Relaxed structures: F-43m YNiBi(100) on P-4m2 HgCdTe2(001) [zincblende (100)]

2 cells of YNiBi(100) on 2 of HgCdTe2(001), with [001] along [110]; the film is strained by +1.4% and +1.4% in the plane and −0.5% along its normal. The learned potential PET-MAD placed the film on the substrate, for up to three pairs of terminations. DFT then relaxed up to 6 Å on each side of the interface, with the rest of the substrate held and the rest of the film rigid, and the same atoms of each slab alone.

The interface (14 Bi, 8 Cd, 8 Hg, 14 Ni, 16 Te and 14 Y atoms), relaxed in r2SCAN+rVV10:
74
Lattice="4.6089 4.6089 0 -4.6089 4.6089 0 0 0 60.48" pbc="T T F"
Hg 0.001 0.001 6.966
Te -0.002 2.632 7.084
Te 0.002 6.585 7.073
Cd -2.3 6.905 8.775
Cd 2.303 6.905 8.777
Te -2.317 4.601 10.409
Te 2.315 4.601 10.409
Hg 0 0 12.056
Hg 0 4.609 12.056
Te 0 2.304 13.702
Te 0 6.913 13.702
Cd -2.305 2.304 15.334
Cd 2.305 2.304 15.334
Te -2.304 4.609 16.966
Te 2.304 4.609 16.966
Hg 0 0 18.611
Hg 0 4.609 18.611
Te 0 2.304 20.257
Te 0 6.913 20.257
Cd -2.305 2.304 21.889
Cd 2.305 2.304 21.889
Te -2.304 4.609 23.521
Te 2.304 4.609 23.521
Hg 0 0 25.167
Hg 0 4.609 25.167
Te 0.006 2.324 26.819
Te 0.005 6.894 26.819
Cd -2.299 2.304 28.441
Cd -2.299 6.914 28.444
Te -2.666 4.609 30.068
Te 2.686 4.609 30.068
Hg 0.01 4.611 31.16
Ni -4.598 4.609 31.748
Bi 0.011 2.208 33.212
Y -2.25 4.608 33.22
Y 2.272 4.609 33.221
Bi 0.011 7.011 33.213
Ni -2.292 2.303 34.807
Ni -2.292 6.913 34.808
Y 0.011 2.308 36.416
Bi -2.294 4.608 36.418
Bi 2.318 4.607 36.419
Y 0.012 6.907 36.416
Ni -4.596 4.607 38.011
Ni 0.012 4.607 38.011
Bi 0.012 2.302 39.61
Y -2.292 4.607 39.61
Y 2.317 4.607 39.61
Bi 0.012 6.911 39.61
Ni -2.292 2.302 41.209
Ni -2.292 6.911 41.209
Y 0.012 2.302 42.809
Bi -2.292 4.607 42.809
Bi 2.317 4.607 42.809
Y 0.012 6.911 42.809
Ni -4.596 4.607 44.408
Ni 0.012 4.607 44.408
Bi 0.012 2.302 46.008
Y -2.292 4.607 46.008
Y 2.317 4.607 46.008
Bi 0.012 6.911 46.008
Ni -2.292 2.302 47.607
Ni -2.292 6.911 47.607
Y 0.013 2.305 49.221
Bi -2.293 4.611 49.184
Bi 2.315 4.612 49.184
Y 0.009 6.916 49.221
Ni -4.599 4.613 50.795
Ni 0.008 4.611 50.795
Y -2.296 4.591 52.329
Y 2.315 4.642 52.328
Bi -0.035 2.314 52.479
Bi 0.052 6.92 52.478
Ni -2.298 6.916 53.503

The strained slab of F-43m YNiBi(100) alone (14 Bi, 14 Ni and 14 Y atoms), relaxed in r2SCAN+rVV10:
42
Lattice="4.6089 4.6089 0 -4.6089 4.6089 0 0 0 34.56" pbc="T T F"
Ni -4.592 4.608 6.636
Bi 0.016 2.366 7.601
Bi 0.015 6.849 7.601
Y -2.264 4.607 7.766
Y 2.294 4.608 7.766
Ni -2.288 2.302 9.323
Ni -2.288 6.912 9.323
Y 0.015 2.288 10.865
Bi -2.281 4.606 10.906
Bi 2.312 4.605 10.906
Y 0.016 6.922 10.865
Ni -4.593 4.603 12.481
Ni 0.016 4.603 12.481
Bi 0.016 2.299 14.08
Y -2.289 4.603 14.08
Y 2.32 4.603 14.08
Bi 0.016 6.908 14.08
Ni -2.289 2.299 15.68
Ni -2.289 6.908 15.68
Y 0.016 2.299 17.279
Bi -2.289 4.603 17.279
Bi 2.32 4.603 17.279
Y 0.016 6.908 17.279
Ni -4.593 4.603 18.879
Ni 0.016 4.603 18.879
Bi 0.016 2.299 20.478
Y -2.289 4.603 20.478
Y 2.32 4.603 20.478
Bi 0.016 6.908 20.478
Ni -2.289 2.299 22.077
Ni -2.289 6.908 22.077
Y 0.016 2.302 23.692
Bi -2.289 4.608 23.654
Bi 2.318 4.609 23.654
Y 0.013 6.912 23.691
Ni -4.596 4.61 25.266
Ni 0.012 4.607 25.265
Y -2.293 4.588 26.799
Y 2.318 4.638 26.798
Bi -0.031 2.31 26.949
Bi 0.055 6.917 26.948
Ni -2.295 6.912 27.973
